Relaxed structures from a DFT study of randomly placed Si vacancies in VSi2 (P6222); 3.2 per 100 lattice sites, or 5% of the Si sites

They can include metastable forms, forms that only their symmetry keeps from distorting, and reference structures, such as a clean host or a free molecule. Many lattices were held, and may come from another functional. Learned potentials proposed many of the starting structures, and made any amorphous part.

A periodic cell (120 Si and 63 V atoms), relaxed in PBEsol with the lattice free:
183
Lattice="-11.3089 3.918 -0.0002 2.2593 3.9115 -12.5918 -6.7782 -11.7329 -6.2955" pbc="T T T"
V -10.172 -5.867 -17.839
V -5.659 -5.868 -17.837
Si -12.412 -4.544 -17.836
Si -7.895 -4.546 -17.826
Si -14.684 -3.233 -17.819
V -6.778 -7.814 -15.739
Si -9.043 -6.533 -15.729
Si -4.396 -6.444 -15.75
Si -11.303 -5.165 -15.737
Si -6.759 -5.184 -15.716
V -13.566 -3.961 -15.737
V -9.054 -3.902 -15.732
V -4.595 -3.907 -15.734
Si -6.769 -2.623 -15.744
Si -11.426 -2.534 -15.73
Si -4.417 -1.353 -15.749
Si -9.056 -1.281 -15.748
V -11.229 0.014 -15.735
V -6.769 -0.004 -15.737
Si -5.614 -7.163 -13.661
Si -3.336 -3.26 -13.732
Si -12.454 -3.231 -13.656
Si -3.367 -0.665 -13.672
Si -12.491 -0.641 -13.737
Si -7.929 -0.631 -13.651
Si -1.08 0.654 -13.69
Si -10.209 3.268 -13.657
Si -7.929 -8.457 -13.634
Si -10.161 -7.174 -13.632
V -12.441 -5.85 -13.634
V -7.92 -5.855 -13.624
V -3.421 -5.844 -13.616
Si -14.722 -4.545 -13.641
Si -10.213 -4.529 -13.63
Si -5.668 -4.51 -13.578
Si -7.896 -3.274 -13.647
V -10.165 -1.956 -13.635
V -5.655 -1.946 -13.636
Si -10.156 0.61 -13.585
Si -5.612 0.629 -13.637
V -12.401 1.948 -13.642
V -7.904 1.96 -13.635
V -3.38 1.952 -13.646
V 1.129 1.962 -13.634
Si -5.675 3.267 -13.643
Si -7.892 4.561 -13.647
Si -3.381 -4.518 -11.562
V -3.392 -1.955 -11.563
V -12.439 -1.94 -11.551
V -7.916 -1.949 -11.609
Si -1.117 -0.644 -11.559
Si -12.437 0.621 -11.585
Si -3.419 0.621 -11.55
Si -10.15 -8.455 -11.54
Si -5.633 -8.471 -11.539
Si -12.56 -7.231 -11.543
Si -7.926 -7.174 -11.537
V -10.177 -5.861 -11.529
V -5.644 -5.865 -11.527
V -14.704 -5.799 -11.534
Si -12.408 -4.533 -11.544
Si -7.891 -4.511 -11.506
Si -14.72 -3.246 -11.538
Si -10.177 -3.243 -11.522
Si -5.655 -0.659 -11.523
Si -7.934 0.612 -11.51
V -5.658 1.95 -11.532
V -10.184 1.969 -11.538
V -1.128 1.955 -11.547
Si -7.901 3.27 -11.543
Si -3.374 3.267 -11.537
Si 1.163 3.287 -11.535
Si -10.198 4.559 -11.544
Si -5.682 4.556 -11.525
Si -1.155 4.551 -11.537
V -7.911 5.875 -11.525
Si -5.737 -3.221 -11.424
Si -10.092 -0.681 -11.432
Si -6.763 -10.482 -9.475
V -11.303 -7.824 -9.457
Si -13.594 -6.556 -9.47
Si -2.268 -2.633 -9.467
Si -11.201 -2.533 -9.452
Si -4.626 -1.373 -9.455
Si -6.784 2.65 -9.456
Si -9.03 -9.11 -9.446
V -6.782 -7.806 -9.436
Si -9.043 -6.553 -9.443
Si -4.527 -6.529 -9.428
Si -15.83 -5.168 -9.427
Si -11.325 -5.171 -9.436
Si -6.782 -5.079 -9.439
V -9.111 -3.992 -9.434
V -13.57 -3.904 -9.445
V -4.467 -3.935 -9.428
Si -13.537 -1.268 -9.409
V -11.36 0.033 -9.447
V -2.254 -0.007 -9.445
V -6.726 0.093 -9.427
Si -9.064 1.184 -9.449
Si -4.509 1.258 -9.431
Si 0 1.28 -9.439
Si -11.297 2.638 -9.446
Si -2.257 2.633 -9.44
V -9.045 3.912 -9.448
V -4.522 3.916 -9.432
Si -6.815 5.179 -9.393
Si -9.053 6.571 -9.435
Si -7.874 -3.174 -7.484
Si -12.481 -8.475 -7.385
V -12.456 -5.874 -7.351
V -7.915 -5.872 -7.36
Si -5.673 -4.506 -7.371
Si -12.408 -3.244 -7.375
V -1.129 -1.95 -7.387
Si -7.953 -0.696 -7.44
Si -3.423 -0.643 -7.376
Si -10.175 0.61 -7.364
V -7.898 1.933 -7.413
V -10.176 -9.774 -7.344
V -5.648 -9.777 -7.338
Si -7.934 -8.46 -7.343
Si -14.683 -7.169 -7.339
Si -10.169 -7.183 -7.344
Si -5.634 -7.195 -7.324
V -3.399 -5.874 -7.313
Si -14.712 -4.513 -7.315
Si -10.192 -4.549 -7.326
Si -3.324 -3.268 -7.307
V -10.175 -1.964 -7.321
V -5.639 -1.948 -7.32
Si -5.63 0.636 -7.329
Si -1.089 0.61 -7.318
V -3.384 1.965 -7.339
V 1.127 1.958 -7.341
Si -10.162 3.25 -7.346
Si -5.706 3.265 -7.32
Si -12.445 -0.569 -7.245
Si -7.915 4.478 -7.229
Si -7.933 -7.177 -5.257
V -5.67 -5.853 -5.297
V -14.671 -5.848 -5.272
Si -12.408 -4.538 -5.272
Si -7.885 -4.516 -5.283
V -7.929 -1.941 -5.252
V -3.455 -1.928 -5.253
Si -10.283 -0.592 -5.252
Si -3.4 0.625 -5.252
Si -7.926 0.732 -5.289
V -10.182 1.942 -5.269
Si -10.068 4.49 -5.261
Si -5.597 -8.455 -5.151
Si -12.471 -7.182 -5.231
V -10.174 -5.871 -5.244
Si -3.349 -4.537 -5.231
Si -10.18 -3.253 -5.234
Si -5.686 -3.264 -5.249
V -12.425 -2.005 -5.245
Si -1.126 -0.786 -5.24
Si -5.657 -0.629 -5.244
V -5.603 1.933 -5.247
V -1.124 1.945 -5.249
Si -14.753 -3.257 -5.146
Si -2.183 -2.675 -3.257
Si -6.866 2.658 -3.265
V -4.523 -3.848 -3.171
Si -6.795 -2.645 -3.154
Si -13.639 -1.337 -3.187
Si -9.054 -1.257 -3.172
V -6.787 0.009 -3.151
Si -9.035 1.314 -3.179
Si -11.31 2.593 -3.162
Si -11.313 -2.641 -3.125
Si -4.514 -1.271 -3.143
V -11.31 -0.026 -3.121
V -2.255 0 -3.147
Si -4.532 1.29 -3.145
V -9.056 3.934 -3.11
Si -5.637 0.638 -1.05
Si -1.103 0.645 -1.056
Si -3.402 -0.64 -1.05
V -7.915 1.954 -1.045
Si -10.206 3.276 -1.041

A periodic cell (120 Si and 63 V atoms), relaxed in PBEsol with the lattice free:
183
Lattice="-2.2543 3.9055 12.5983 11.304 -3.9036 6.3044 6.7892 11.7306 0.0003" pbc="T T T"
Si 1.096 0.608 1.086
Si 3.354 4.542 1.052
Si 5.656 8.493 1.059
V 2.322 0.036 3.149
Si 2.25 2.635 3.131
V 4.525 3.915 3.147
Si 6.79 5.178 3.146
Si 4.514 6.574 3.138
V 6.78 7.763 3.147
Si 4.645 9.192 3.146
Si 4.518 -1.291 3.155
V 6.785 -0.014 3.159
Si 0.008 1.186 3.166
Si 4.533 1.275 3.162
Si 6.811 2.623 3.178
V 9.045 3.922 3.167
Si 2.268 5.196 3.151
Si 9.058 6.554 3.153
V 11.236 7.856 3.16
Si 8.922 9.191 3.152
Si 7.839 11.045 5.133
V 7.857 -1.988 5.232
Si 5.649 -0.631 5.246
V 1.142 1.957 5.242
V 10.146 1.976 5.247
Si 3.377 3.264 5.245
Si 1.151 4.544 5.248
Si 5.681 4.541 5.243
Si 10.322 4.512 5.229
V 7.918 5.863 5.242
Si 5.632 7.188 5.242
Si 14.661 7.163 5.226
Si 12.472 8.43 5.212
Si 3.431 8.474 5.227
Si 7.895 8.484 5.242
Si 5.693 12.34 5.237
Si 3.405 0.629 5.271
Si 8.052 0.573 5.261
V 5.672 1.956 5.266
Si 7.92 3.301 5.301
V 3.399 5.862 5.253
V 12.422 5.948 5.297
Si 10.133 7.189 5.252
V 5.633 9.789 5.293
V 10.183 9.777 5.259
Si 7.922 -0.689 7.344
Si 12.407 -0.644 7.32
Si 5.636 0.641 7.348
Si 10.154 0.554 7.253
Si 10.216 3.256 7.317
Si 14.687 3.272 7.328
Si 3.368 4.545 7.347
Si 12.435 4.486 7.251
V 1.135 5.86 7.349
V 5.632 5.859 7.301
V 10.178 5.878 7.338
Si 10.136 8.451 7.346
V 3.402 9.775 7.338
V 12.423 9.769 7.297
Si 7.911 12.333 7.31
V 5.654 13.684 7.342
V 10.167 -1.971 7.427
V 12.432 1.938 7.388
V 3.389 1.954 7.354
V 7.905 1.953 7.364
Si 1.15 3.261 7.353
Si 5.686 3.305 7.38
V 14.698 5.861 7.369
Si 3.433 7.181 7.366
Si 7.896 7.155 7.361
Si 12.463 7.209 7.396
Si 17.011 7.169 7.402
Si 5.637 8.457 7.353
Si 14.649 8.468 7.391
V 7.908 9.777 7.361
Si 5.671 11.099 7.361
Si 10.224 11.077 7.386
Si 7.843 4.596 7.458
V 11.305 -0.009 9.45
V 6.793 0.084 9.435
Si 9.08 1.255 9.409
Si 11.315 2.64 9.445
V 4.475 3.879 9.448
V 9.111 3.877 9.443
V 13.581 3.951 9.448
Si 11.333 5.192 9.405
V 11.24 7.78 9.44
Si 4.518 9.08 9.448
Si 6.796 13.014 9.438
Si 8.917 -1.36 9.459
Si 4.524 1.252 9.454
Si 2.266 2.63 9.461
Si 6.79 2.754 9.456
V 0.005 3.92 9.455
Si 2.282 5.202 9.451
Si 4.663 6.441 9.456
Si 8.925 6.45 9.453
Si 13.573 6.649 9.459
V 2.276 7.825 9.461
V 15.834 7.837 9.465
V 6.786 7.885 9.455
Si 9.059 9.086 9.456
Si 11.45 10.344 9.452
Si 6.789 10.466 9.458
V 4.525 11.745 9.457
V 9.056 11.725 9.459
Si 12.504 8.498 11.42
Si 10.141 -0.647 11.525
Si 7.951 0.652 11.53
V 5.669 1.941 11.546
V 10.188 1.959 11.544
Si -1.179 3.289 11.54
Si 7.906 3.305 11.52
Si 1.171 4.537 11.547
Si 5.739 4.579 11.452
Si 10.218 4.56 11.536
V 12.445 5.856 11.536
Si 5.679 7.143 11.539
Si 1.089 7.194 11.546
Si 10.153 7.183 11.543
Si 14.668 7.224 11.543
Si 3.438 8.44 11.55
V 5.664 9.766 11.544
Si 3.338 11.114 11.546
Si 12.468 11.071 11.524
Si 5.675 12.367 11.539
Si 3.399 3.26 11.559
Si 12.428 3.282 11.552
V 3.407 5.857 11.552
V 7.939 5.864 11.613
Si 7.943 8.445 11.569
V 10.183 9.783 11.551
V 14.725 9.767 11.597
Si 7.909 11.089 11.563
Si 10.215 12.328 11.592
V 7.915 13.677 11.556
Si 7.933 -0.627 13.648
V 7.913 1.954 13.638
Si 1.163 3.264 13.649
Si 10.198 3.272 13.642
Si 3.391 4.54 13.65
V 1.132 5.85 13.642
Si 12.461 7.206 13.592
Si 5.649 8.444 13.642
V 3.397 9.767 13.643
V 12.452 9.765 13.613
Si 5.678 11.091 13.646
V 5.671 13.686 13.6
Si 5.635 0.607 13.672
Si 10.147 0.643 13.656
V 3.401 1.956 13.655
Si 5.696 3.264 13.656
Si 7.897 4.546 13.658
Si 12.422 4.562 13.67
V 5.665 5.857 13.663
V 10.169 5.859 13.654
Si 3.425 7.166 13.66
Si 7.969 7.172 13.714
Si 10.193 8.488 13.651
Si 14.662 8.476 13.694
V 7.924 9.772 13.661
Si 7.893 12.371 13.666
Si 10.26 11.047 13.774
V 9.065 3.936 15.71
Si 13.56 6.578 15.738
V 11.322 7.809 15.699
Si 11.313 12.91 15.735
Si 9.037 1.333 15.788
Si 11.308 2.65 15.751
Si 6.846 2.658 15.836
Si 6.829 5.178 15.774
Si 11.291 5.227 15.791
Si 9.199 9.198 15.77
Si 13.426 9.199 15.79
Si 15.814 10.463 15.752
V 13.627 11.768 15.759
Si 9.123 6.6 15.851
Si 12.281 8.433 17.848
V 14.695 9.788 17.845
Si 7.907 0.772 17.894
V 10.23 1.938 17.863
Si 10.078 4.612 17.855
V 12.48 5.838 17.851

A periodic cell (120 Si and 63 V atoms), relaxed in PBEsol with the lattice free:
183
Lattice="-4.5112 0.0021 12.5996 11.2816 -3.9137 6.3005 6.7691 11.746 0.0029" pbc="T T T"
Si 5.634 8.396 0.931
Si 1.145 0.653 1.024
Si 3.358 4.535 1.031
V 7.891 9.797 1.047
V 3.395 1.972 1.097
V 5.631 5.861 1.09
Si 4.487 -1.269 3.096
Si 6.766 2.645 3.147
V 4.511 3.923 3.144
Si 6.787 5.191 3.132
Si 4.541 9.101 3.101
Si 9.019 9.124 3.146
V 2.254 0.007 3.163
Si -0.002 1.321 3.158
Si 4.515 1.285 3.158
Si 2.245 2.639 3.153
V 9.029 3.948 3.181
Si 2.244 5.187 3.168
Si 4.51 6.551 3.156
Si 9.025 6.569 3.152
V 6.764 7.841 3.152
V 11.279 7.847 3.154
Si 6.77 10.482 3.157
V 7.895 -1.959 5.246
Si 5.615 -0.648 5.233
Si 10.122 -0.631 5.243
Si -1.134 0.806 5.245
V 10.156 1.966 5.235
Si 12.382 3.255 5.223
Si 10.202 4.571 5.224
V 7.901 5.868 5.25
V 12.421 5.86 5.243
Si 3.412 8.475 5.232
Si 12.437 8.475 5.243
V 5.636 9.792 5.241
V 10.153 9.791 5.247
Si 1.077 -0.617 5.273
Si 3.411 0.637 5.256
Si 7.919 0.64 5.25
V 1.178 1.928 5.26
V 5.643 1.96 5.254
Si 3.339 3.295 5.251
Si 7.886 3.276 5.255
Si 0.999 4.496 5.259
Si 5.659 4.556 5.25
V 3.377 5.871 5.254
Si 5.617 7.193 5.258
Si 10.136 7.19 5.25
Si 14.643 7.179 5.251
Si 7.917 8.48 5.253
V 10.152 -1.945 7.345
Si 12.432 -0.643 7.337
Si 5.624 0.635 7.346
Si 10.13 0.65 7.339
V 3.375 1.956 7.348
V 12.407 1.956 7.348
Si 1.099 3.261 7.343
Si 10.177 3.282 7.34
Si 14.716 3.254 7.32
Si 12.397 4.545 7.334
V 1.123 5.878 7.349
V 10.151 5.872 7.349
V 14.661 5.873 7.335
Si 3.393 7.195 7.339
Si 12.43 7.19 7.345
Si 5.66 11.128 7.311
V 5.64 -1.959 7.352
Si 7.94 -0.657 7.395
Si 3.398 -0.643 7.356
Si 1.076 0.662 7.406
V -1.149 1.929 7.399
V 7.898 1.958 7.361
Si 5.665 3.273 7.363
Si 3.339 4.555 7.363
Si 7.872 4.559 7.364
V 5.644 5.866 7.357
Si 7.918 7.187 7.354
Si 16.95 7.189 7.363
Si 5.615 8.48 7.366
Si 10.125 8.474 7.355
Si 14.647 8.479 7.363
V 3.435 9.755 7.355
V 7.892 9.785 7.364
V -2.261 -0.017 9.383
V 11.284 0.026 9.403
V 13.538 3.921 9.445
Si 4.511 6.552 9.448
Si 13.545 6.552 9.443
V 2.266 7.849 9.403
V 11.279 7.831 9.447
Si 6.75 -2.638 9.487
Si 4.515 -1.282 9.463
V 2.263 0.006 9.466
V 6.758 0.008 9.463
Si 4.517 1.299 9.454
Si 9.051 1.265 9.476
Si 6.802 2.642 9.481
Si 11.288 2.645 9.451
Si 2.25 2.661 9.452
V 0.007 3.923 9.461
V 4.526 3.932 9.467
V 9.026 3.911 9.462
Si 2.248 5.249 9.474
Si 6.754 5.19 9.489
Si 11.274 5.194 9.451
Si 9.028 6.549 9.466
V 6.78 7.83 9.462
V 15.793 7.83 9.465
Si 4.483 9.103 9.485
Si 9.013 9.117 9.468
Si 6.733 10.48 9.471
Si 9.092 -1.252 9.571
Si -0.06 1.259 9.579
Si 0.997 -0.585 11.55
Si 8.021 0.568 11.54
V 5.686 1.932 11.521
Si -1.114 3.13 11.547
V 7.881 5.892 11.544
V 12.424 5.862 11.507
Si 5.592 7.206 11.546
Si 3.469 11.137 11.514
V 7.846 -1.99 11.572
V 3.368 -1.949 11.554
Si 5.621 -0.627 11.57
Si 3.408 0.643 11.553
V 1.19 1.995 11.565
V 10.159 2.018 11.551
Si 3.396 3.271 11.567
Si 7.878 3.299 11.626
Si 12.38 3.287 11.574
Si 5.694 4.511 11.647
Si 10.145 4.567 11.587
Si 1.132 4.696 11.553
V 3.433 5.844 11.556
Si 10.168 7.18 11.571
Si 14.624 7.182 11.579
Si 3.258 8.427 11.56
Si 7.931 8.458 11.583
V 5.63 9.73 11.551
Si 12.416 8.398 11.662
Si -1.125 -0.563 13.533
Si 7.778 -3.321 13.648
Si 3.413 -0.636 13.643
Si 7.957 -0.646 13.631
Si 10.142 0.579 13.565
Si 1.065 0.652 13.623
V 3.33 1.931 13.65
V 7.945 1.893 13.628
Si 1.175 3.318 13.634
Si 3.505 4.495 13.644
Si 12.406 4.708 13.649
V 5.61 5.932 13.646
Si 3.372 7.161 13.638
Si 10.266 8.425 13.645
V 7.904 9.781 13.641
V 5.644 -1.878 13.664
Si 5.639 0.778 13.652
Si 10.111 3.3 13.689
V 10.153 5.87 13.672
Si 7.909 7.069 13.673
Si 5.617 8.47 13.652
Si 6.741 -2.658 15.72
Si 4.498 -1.261 15.748
V 2.249 0.015 15.734
V 6.766 -0.022 15.743
Si 4.52 1.332 15.73
Si 9.065 1.26 15.705
Si 6.761 2.653 15.654
Si 6.802 5.172 15.661
Si 9.03 6.514 15.749
Si 13.495 6.586 15.673
Si 9.037 9.093 15.72
Si 9.023 -1.328 15.772
Si 11.34 2.673 15.818
V 9.042 3.891 15.787
Si 11.329 5.221 15.767
V 11.273 7.85 15.79
V 7.844 -1.929 17.836
Si 7.948 0.635 17.826
V 10.112 1.921 17.836
Si 10.287 4.505 17.844
Si 5.684 -3.28 17.858
V 12.427 5.947 17.855
